Relaxed surfaces of C3Tm8S6 (P-31m)

Miller indices refer to the conventional cell with roughly a = 6.4 Å, c = 9.3 Å. A slab's termination, or an adsorbate's site, needn't be the most stable one. Unless it was free, the lattice is the bulk crystal's, which may come from another functional.

A (2-1-12) slab (12 C, 24 S and 32 Tm atoms), relaxed in r2SCAN:
68
Lattice="11.0475 0 0 0 11.3691 0 0 0 23.5248" pbc="T T F"
S 5.524 2.103 7.233
S 1.914 1.936 7.698
S 9.134 1.936 7.698
S 5.524 5.882 7.668
S 1.917 5.98 7.691
S 9.131 5.98 7.691
Tm 3.619 3.97 7.757
Tm 7.428 3.97 7.757
Tm 0 11.184 7.826
Tm 3.706 11.231 7.868
Tm 7.341 11.231 7.868
Tm 0 7.933 8.05
Tm 3.669 7.993 8.075
Tm 7.379 7.993 8.075
C 1.847 9.657 8.072
C 5.524 9.676 8.087
C 9.201 9.657 8.072
S 3.684 4.053 10.333
S 7.363 4.053 10.333
S 0 0.226 10.445
Tm 1.847 2.123 10.354
Tm 9.201 2.123 10.354
S 0 4.03 10.377
Tm 1.834 9.48 10.391
Tm 5.524 9.483 10.411
Tm 9.214 9.48 10.391
S 3.673 0.2 10.507
S 7.375 0.2 10.507
Tm 1.846 6.142 10.545
Tm 9.202 6.142 10.545
C 0 7.789 10.48
C 3.687 7.792 10.491
C 7.36 7.792 10.491
Tm 5.524 6.165 10.593
Tm 0 7.628 12.932
S 1.851 2.223 13.018
S 9.196 2.223 13.018
C 1.836 6 13.034
C 5.524 6.003 13.045
C 9.211 6 13.034
Tm 3.678 7.65 12.98
Tm 7.37 7.65 12.98
S 5.524 2.197 13.079
Tm 0 4.309 13.114
Tm 3.69 4.313 13.134
Tm 7.358 4.313 13.134
S 5.524 9.763 13.147
Tm 3.677 0.301 13.171
Tm 7.37 0.301 13.171
S 1.839 9.739 13.192
S 9.208 9.739 13.192
C 0 4.116 15.438
Tm 1.855 5.799 15.45
Tm 9.193 5.799 15.45
C 3.677 4.136 15.453
C 7.37 4.136 15.453
Tm 5.524 5.859 15.474
Tm 1.817 2.562 15.657
Tm 5.524 2.608 15.699
Tm 9.23 2.562 15.657
S 3.61 0.487 15.827
S 7.438 0.487 15.827
S 3.607 7.812 15.834
S 7.44 7.812 15.834
Tm 1.904 9.822 15.768
Tm 9.143 9.822 15.768
S 0 7.91 15.857
S 0 0.32 16.292

A (2-1-12) slab (18 C, 36 S and 48 Tm atoms), relaxed in r2SCAN with the first 34 atoms held:
102
Lattice="11.0475 0 0 0 11.3691 0 0 0 28.8047" pbc="T T F"
Tm 0 7.672 12.93
Tm 3.683 7.672 12.93
Tm 7.365 7.672 12.93
S 5.524 9.771 13.034
Tm 3.682 0.317 13.082
Tm 7.365 0.317 13.082
S 5.524 2.232 13.131
S 1.866 2.257 13.095
S 9.181 2.257 13.095
C 1.841 6.002 13.082
C 5.524 6.002 13.082
C 9.206 6.002 13.082
S 1.866 9.747 13.069
S 9.181 9.747 13.069
Tm 0 4.331 13.235
Tm 3.683 4.331 13.234
Tm 7.365 4.331 13.234
Tm 1.841 5.883 15.57
Tm 5.524 5.883 15.57
Tm 9.206 5.883 15.57
S 3.658 0.467 15.735
S 7.39 0.467 15.735
C 0 4.212 15.722
C 3.682 4.212 15.722
C 7.365 4.212 15.722
S 0 7.982 15.674
S 3.658 7.957 15.709
S 7.39 7.957 15.709
Tm 1.841 9.897 15.722
Tm 9.206 9.897 15.722
S 0 0.443 15.771
Tm 1.841 2.542 15.874
Tm 5.524 2.542 15.875
Tm 9.206 2.542 15.874
S 5.524 2.093 7.227
S 1.907 1.939 7.729
S 9.141 1.939 7.729
S 5.524 5.863 7.679
S 1.913 5.953 7.705
S 9.134 5.953 7.705
Tm 3.622 3.951 7.794
Tm 7.425 3.951 7.794
Tm 0 11.185 7.811
Tm 3.698 11.223 7.824
Tm 7.349 11.223 7.824
Tm 0 7.915 8.026
Tm 3.666 7.973 8.043
Tm 7.382 7.973 8.043
C 1.848 9.648 8.029
C 9.199 9.648 8.029
C 5.524 9.661 8.038
Tm 1.835 9.472 10.35
Tm 9.213 9.472 10.35
S 0 0.223 10.434
Tm 1.84 2.129 10.4
Tm 9.208 2.129 10.4
S 3.682 4.049 10.378
S 7.366 4.049 10.378
C 0 7.778 10.447
Tm 5.524 9.473 10.35
S 3.68 0.21 10.452
S 7.367 0.21 10.452
S 0 4.032 10.475
C 3.691 7.775 10.463
C 7.357 7.775 10.463
Tm 1.84 6.13 10.553
Tm 5.524 6.142 10.591
Tm 9.207 6.13 10.553
Tm 0 4.072 18.214
C 1.833 2.439 18.342
C 9.214 2.439 18.342
Tm 3.683 4.084 18.252
Tm 7.364 4.084 18.252
S 5.524 6.182 18.329
C 5.524 2.436 18.358
S 1.842 6.165 18.427
S 9.206 6.165 18.427
Tm 3.684 8.085 18.405
Tm 7.364 8.085 18.405
S 1.844 10.004 18.353
S 5.524 9.991 18.37
S 9.204 10.004 18.353
Tm 0 0.741 18.455
Tm 3.689 0.741 18.455
Tm 7.359 0.741 18.455
C 0 0.553 20.767
C 3.676 0.566 20.775
C 7.372 0.566 20.775
Tm 1.858 2.241 20.762
Tm 9.189 2.241 20.762
Tm 5.524 2.299 20.778
Tm 1.901 6.263 21.011
Tm 9.146 6.263 21.011
Tm 1.825 10.36 20.98
Tm 5.524 10.398 20.994
Tm 9.222 10.36 20.98
S 3.61 4.261 21.099
S 7.437 4.261 21.099
S 0 4.351 21.126
S 3.617 8.275 21.076
S 7.431 8.275 21.076
S 0 8.121 21.578
